Relaxed crystal structures

CsMgHF2 (P4/mmm), relaxed in r2SCAN+rVV10:
{"group": "P4/mmm", "cell": {"a": 4.155, "c": 4.261}, "sites": [["Cs", "1d", 0.5, 0.5, 0.5], ["Mg", "1a", 0, 0, 0], ["H", "1b", 0, 0, 0.5], ["F", "2f", 0, 0.5, 0]]}

CsHg2F3 (P-6m2), relaxed in r2SCAN+rVV10:
{"group": "P-6m2", "cell": {"a": 4.57, "c": 7.152}, "sites": [["Cs", "1c", "1/3", "2/3", 0], ["Hg", "2g", 0, 0, 0.3214], ["F", "1a", 0, 0, 0], ["F", "2i", "2/3", "1/3", 0.2439]]}

CsMg2InF6 (Fm-3m), relaxed in r2SCAN+rVV10:
{"group": "Fm-3m", "cell": {"a": 8.231}, "sites": [["Cs", "4a", 0, 0, 0], ["In", "4b", 0.5, 0.5, 0.5], ["Mg", "8c", 0.25, 0.25, 0.25], ["F", "24d", 0, 0.25, 0.25]]}

CsBrF2 (P4/mmm), relaxed in r2SCAN+rVV10:
{"group": "P4/mmm", "cell": {"a": 3.954, "c": 6.549}, "sites": [["Cs", "1a", 0, 0, 0], ["Br", "1d", 0.5, 0.5, 0.5], ["F", "2h", 0.5, 0.5, 0.1978]]}

CsSbF4 (Pmmn), relaxed in r2SCAN+rVV10:
{"group": "Pmmn", "origin": 1, "cell": {"a": 8.462, "b": 7.667, "c": 4.654}, "sites": [["Cs", "2b", 0, 0.5, 0.4485], ["Sb", "2a", 0, 0, 0.0136], ["F", "4e", 0, 0.2621, -0.0634], ["F", "4f", 0.1659, 0, 0.7282]]}

CsInSiF6 (F-43m), relaxed in r2SCAN+rVV10:
{"group": "F-43m", "cell": {"a": 8.58}, "sites": [["Si", "4a", 0, 0, 0], ["Cs", "4c", 0.25, 0.25, 0.25], ["In", "4d", 0.75, 0.75, 0.75], ["F", "24f", 0.198, 0, 0]]}

CsBeInF4 (Pnma), relaxed in r2SCAN+rVV10:
{"group": "Pnma", "cell": {"a": 7.957, "b": 5.949, "c": 10.228}, "sites": [["Cs", "4c", 0.6566, 0.25, 0.413], ["In", "4c", 1.0313, 0.25, 0.6891], ["Be", "4c", 0.2295, 0.25, 0.4057], ["F", "4c", 0.0372, 0.25, 0.3981], ["F", "4c", 0.2848, 0.25, 0.5539], ["F", "8d", 0.3059, 0.037, 0.3401]]}

CsInSiF6 (P3m1), relaxed in r2SCAN+rVV10:
{"group": "P3m1", "cell": {"a": 5.807, "c": 5.145}, "sites": [["Si", "1a", 0, 0, 0], ["Cs", "1b", "1/3", "2/3", 0.6385], ["In", "1c", "2/3", "1/3", 0.1849], ["F", "3d", 0.1388, -0.1388, 0.1871], ["F", "3d", -0.1393, 0.1393, 0.8121]]}
